Relaxed structures: P-3m1 Ho2O2Se(0001) on Cmcm Ta3N5(001)

6 cells of Ho2O2Se(0001) on 4 of Ta3N5(001), with [11-20] along [100]; the film is strained by +4.0% and +2.2% in the plane and −2.2% along its normal. The learned potential PET-MAD placed the film on the substrate, for up to three pairs of terminations. DFT then relaxed up to 6 Å on each side of the interface, with the rest of the substrate held and the rest of the film rigid, and the same atoms of each slab alone.

The interface (36 Ho, 100 N, 36 O, 18 Se and 60 Ta atoms), relaxed in r2SCAN+rVV10:
250
Lattice="3.874 0 0 0 20.4808 0 0 0 57.6" pbc="T T F"
N 1.934 2.02 6.556
N 3.871 7.14 6.556
N 1.934 12.26 6.556
N 3.871 17.38 6.556
Ta 3.871 1.461 6.822
Ta 1.934 6.581 6.822
Ta 3.871 11.702 6.822
Ta 1.934 16.822 6.822
N 1.935 4.817 7.279
N 3.872 9.937 7.279
N 1.935 15.057 7.279
N 3.872 20.177 7.279
Ta 1.936 3.241 8.382
Ta 3.873 8.361 8.382
Ta 1.936 13.481 8.382
Ta 3.873 18.601 8.382
N 3.873 2.507 8.492
N 1.936 7.627 8.492
N 3.873 12.748 8.492
N 1.936 17.868 8.492
N 1.939 4.658 9.89
N 0.002 9.778 9.89
N 1.939 14.898 9.89
N 0.002 20.018 9.89
N 1.937 1.987 10.293
N 3.873 7.107 10.293
N 1.937 12.227 10.293
N 3.873 17.347 10.293
Ta 0.002 1.381 10.491
Ta 1.94 6.501 10.491
Ta 0.002 11.621 10.491
Ta 1.94 16.741 10.491
Ta 1.937 3.752 11.704
Ta 0 8.872 11.704
Ta 1.937 13.992 11.704
Ta 0 19.112 11.704
N 0 3.158 11.844
N 1.937 8.278 11.844
N 0 13.398 11.844
N 1.937 18.518 11.844
N 0 0.482 12.311
N 1.937 5.602 12.311
N 0 10.722 12.311
N 1.937 15.842 12.311
Ta 0 2.016 13.655
N 1.937 2.694 13.655
Ta 1.937 7.136 13.655
N 0 7.814 13.655
Ta 0 12.257 13.655
N 1.937 12.934 13.655
Ta 1.937 17.377 13.655
N 0 18.054 13.655
N 0 0.482 14.999
N 1.937 5.602 14.999
N 0 10.722 14.999
N 1.937 15.842 14.999
N 0 3.158 15.466
N 1.937 8.278 15.466
N 0 13.398 15.466
N 1.937 18.518 15.466
Ta 1.937 3.752 15.606
Ta 0 8.872 15.606
Ta 1.937 13.992 15.606
Ta 0 19.112 15.606
Ta 0 1.369 16.84
Ta 1.937 6.489 16.84
Ta 0 11.609 16.84
Ta 1.937 16.729 16.84
N 1.937 1.963 16.98
N 0 7.083 16.98
N 1.937 12.203 16.98
N 0 17.323 16.98
N 1.937 4.639 17.447
N 0 9.759 17.447
N 1.937 14.879 17.447
N 0 19.999 17.447
N 0 2.426 18.791
Ta 1.937 3.104 18.791
N 1.937 7.547 18.791
Ta 0 8.224 18.791
N 0 12.667 18.791
Ta 1.937 13.344 18.791
N 1.937 17.787 18.791
Ta 0 18.464 18.791
N 1.937 4.639 20.135
N 0 9.759 20.135
N 1.937 14.879 20.135
N 0 19.999 20.135
N 1.937 1.963 20.602
N 0 7.083 20.602
N 1.937 12.203 20.602
N 0 17.323 20.602
Ta 0 1.369 20.742
Ta 1.937 6.489 20.742
Ta 0 11.609 20.742
Ta 1.937 16.729 20.742
Ta 1.937 3.752 21.976
Ta 0 8.872 21.976
Ta 1.937 13.992 21.976
Ta 0 19.112 21.976
N 0 3.158 22.116
N 1.937 8.278 22.116
N 0 13.398 22.116
N 1.937 18.518 22.116
N 0 0.482 22.583
N 1.937 5.602 22.583
N 0 10.722 22.583
N 1.937 15.842 22.583
Ta 0 2.016 23.927
N 1.937 2.694 23.927
Ta 1.937 7.136 23.927
N 0 7.814 23.927
Ta 0 12.257 23.927
N 1.937 12.934 23.927
Ta 1.937 17.377 23.927
N 0 18.054 23.927
N 0 0.482 25.271
N 1.937 5.602 25.271
N 0 10.722 25.271
N 1.937 15.842 25.271
N 0 3.158 25.738
N 1.937 8.278 25.738
N 0 13.398 25.738
N 1.937 18.518 25.738
Ta 1.937 3.752 25.878
Ta 0 8.872 25.878
Ta 1.937 13.992 25.878
Ta 0 19.112 25.878
Ta 0.049 1.431 27.105
Ta 1.9 6.482 27.076
Ta 3.827 11.673 27.105
Ta 1.976 16.721 27.075
N 3.818 7.079 27.217
N 0.056 17.319 27.216
N 2 1.99 27.259
N 1.875 12.23 27.258
N 2.009 4.656 27.744
N 3.812 9.796 27.742
N 1.865 14.896 27.741
N 0.061 20.035 27.74
N 1.793 7.618 28.958
Ta 3.725 8.293 29.041
N 2.08 17.855 28.958
Ta 0.148 18.529 29.038
N 0.147 2.46 29.067
N 3.727 12.703 29.064
Ta 2.026 3.214 29.236
Ta 1.849 13.457 29.236
N 1.639 4.555 30.591
Ta 1.742 6.42 30.616
N 3.642 9.521 30.602
N 2.235 14.8 30.588
Ta 2.131 16.665 30.62
N 0.233 19.765 30.591
Ta 0.271 1.153 30.738
N 3.663 6.895 30.703
Ta 3.605 11.393 30.736
N 0.21 17.141 30.706
N 2.217 1.758 30.841
N 1.658 11.999 30.835
O 1.599 7.163 32.49
O 2.275 17.418 32.492
O 0.467 1.016 32.669
Ho 3.522 8.375 32.659
O 3.41 11.284 32.664
Ho 0.353 18.635 32.656
O 2.914 3.928 32.997
O 0.971 14.182 32.999
Ho 2.471 1.849 33.339
Ho 1.408 12.102 33.335
Ho 0.988 4.905 33.358
Ho 2.897 15.157 33.365
Se 1.183 9.606 34.898
Se 2.699 19.845 34.908
Se 2.996 6.292 35.12
Se 0.887 16.536 35.125
Se 0.842 2.843 35.314
Se 3.039 13.087 35.315
Ho 0.992 7.396 37.037
Ho 2.888 17.637 37.038
Ho 0.953 0.554 37.056
Ho 2.878 4.013 37.087
Ho 2.927 10.796 37.055
Ho 1.002 14.255 37.087
O 2.909 1.717 37.596
O 0.972 5.13 37.596
O 2.909 8.544 37.596
O 0.972 11.957 37.596
O 2.909 15.371 37.596
O 0.972 18.784 37.596
O 0.97 0.563 39.269
O 2.907 3.976 39.269
O 0.97 7.39 39.269
O 2.907 10.803 39.269
O 0.97 14.217 39.269
O 2.907 17.63 39.269
Ho 2.908 1.706 39.805
Ho 0.971 5.12 39.805
Ho 2.908 8.533 39.805
Ho 0.971 11.947 39.805
Ho 2.908 15.36 39.805
Ho 0.971 18.774 39.805
Se 0.971 2.848 41.732
Se 2.908 6.261 41.732
Se 0.971 9.675 41.732
Se 2.908 13.088 41.732
Se 0.971 16.502 41.732
Se 2.908 19.915 41.732
Ho 0.972 0.574 43.658
Ho 2.909 3.988 43.658
Ho 0.972 7.401 43.658
Ho 2.909 10.815 43.658
Ho 0.972 14.228 43.658
Ho 2.909 17.642 43.658
O 2.909 1.717 44.194
O 0.972 5.13 44.194
O 2.909 8.544 44.194
O 0.972 11.957 44.194
O 2.909 15.371 44.194
O 0.972 18.784 44.194
O 0.97 0.563 45.867
O 2.907 3.976 45.867
O 0.97 7.39 45.867
O 2.907 10.803 45.867
O 0.97 14.217 45.867
O 2.907 17.63 45.867
Ho 2.903 1.709 46.422
Ho 0.966 5.123 46.422
Ho 2.903 8.536 46.422
Ho 0.966 11.95 46.422
Ho 2.903 15.363 46.422
Ho 0.966 18.777 46.422
Se 0.969 2.845 48.391
Se 2.906 6.258 48.391
Se 0.969 9.672 48.391
Se 2.906 13.085 48.391
Se 0.969 16.499 48.391
Se 2.906 19.912 48.391
Ho 0.97 0.569 50.361
Ho 2.907 3.983 50.361
Ho 0.97 7.396 50.361
Ho 2.907 10.81 50.361
Ho 0.97 14.223 50.361
Ho 2.907 17.637 50.361
O 2.909 1.701 50.896
O 0.972 5.114 50.896
O 2.909 8.528 50.896
O 0.972 11.941 50.896
O 2.909 15.354 50.896
O 0.972 18.768 50.896

The strained slab of P-3m1 Ho2O2Se(0001) alone (36 Ho, 36 O and 18 Se atoms), relaxed in r2SCAN+rVV10:
90
Lattice="3.874 0 0 0 20.4808 0 0 0 32" pbc="T T F"
O 0.974 0.583 6.942
O 2.91 3.997 6.942
O 0.974 7.41 6.942
O 2.91 10.823 6.942
O 0.974 14.237 6.942
O 2.91 17.651 6.942
Ho 2.91 1.711 7.473
Ho 0.974 5.124 7.473
Ho 2.91 8.537 7.473
Ho 0.974 11.951 7.473
Ho 2.91 15.364 7.473
Ho 0.974 18.778 7.473
Se 0.974 2.855 9.401
Se 2.91 6.268 9.401
Se 0.973 9.682 9.401
Se 2.91 13.095 9.401
Se 0.973 16.509 9.401
Se 2.91 19.922 9.401
Ho 0.973 0.58 11.331
Ho 2.91 3.993 11.331
Ho 0.973 7.406 11.331
Ho 2.91 10.82 11.331
Ho 0.973 14.233 11.331
Ho 2.91 17.647 11.331
O 2.911 1.722 11.865
O 0.974 5.135 11.865
O 2.911 8.549 11.865
O 0.974 11.962 11.865
O 2.911 15.376 11.865
O 0.974 18.789 11.865
O 0.972 0.568 13.539
O 2.909 3.981 13.539
O 0.972 7.395 13.539
O 2.909 10.808 13.539
O 0.972 14.222 13.539
O 2.909 17.635 13.539
Ho 2.91 1.711 14.075
Ho 0.973 5.125 14.075
Ho 2.91 8.538 14.075
Ho 0.973 11.952 14.075
Ho 2.91 15.365 14.075
Ho 0.973 18.779 14.075
Se 0.972 2.853 16.001
Se 2.909 6.266 16.001
Se 0.972 9.68 16.001
Se 2.909 13.093 16.001
Se 0.972 16.507 16.001
Se 2.909 19.92 16.001
Ho 0.973 0.579 17.927
Ho 2.91 3.993 17.927
Ho 0.973 7.406 17.927
Ho 2.91 10.82 17.927
Ho 0.973 14.233 17.927
Ho 2.91 17.647 17.927
O 2.911 1.722 18.463
O 0.974 5.135 18.463
O 2.911 8.549 18.463
O 0.974 11.962 18.463
O 2.911 15.376 18.463
O 0.974 18.789 18.463
O 0.972 0.568 20.137
O 2.909 3.981 20.137
O 0.972 7.395 20.137
O 2.909 10.808 20.137
O 0.972 14.222 20.137
O 2.909 17.635 20.137
Ho 2.905 1.714 20.691
Ho 0.968 5.128 20.691
Ho 2.905 8.541 20.691
Ho 0.968 11.955 20.691
Ho 2.905 15.368 20.691
Ho 0.968 18.782 20.691
Se 0.971 2.85 22.66
Se 2.908 6.263 22.66
Se 0.971 9.677 22.66
Se 2.908 13.09 22.66
Se 0.971 16.504 22.66
Se 2.908 19.917 22.66
Ho 0.971 0.574 24.631
Ho 2.909 3.988 24.631
Ho 0.971 7.401 24.631
Ho 2.909 10.815 24.631
Ho 0.971 14.228 24.631
Ho 2.909 17.642 24.631
O 2.91 1.706 25.166
O 0.973 5.119 25.166
O 2.91 8.533 25.166
O 0.973 11.946 25.166
O 2.91 15.359 25.166
O 0.973 18.773 25.166
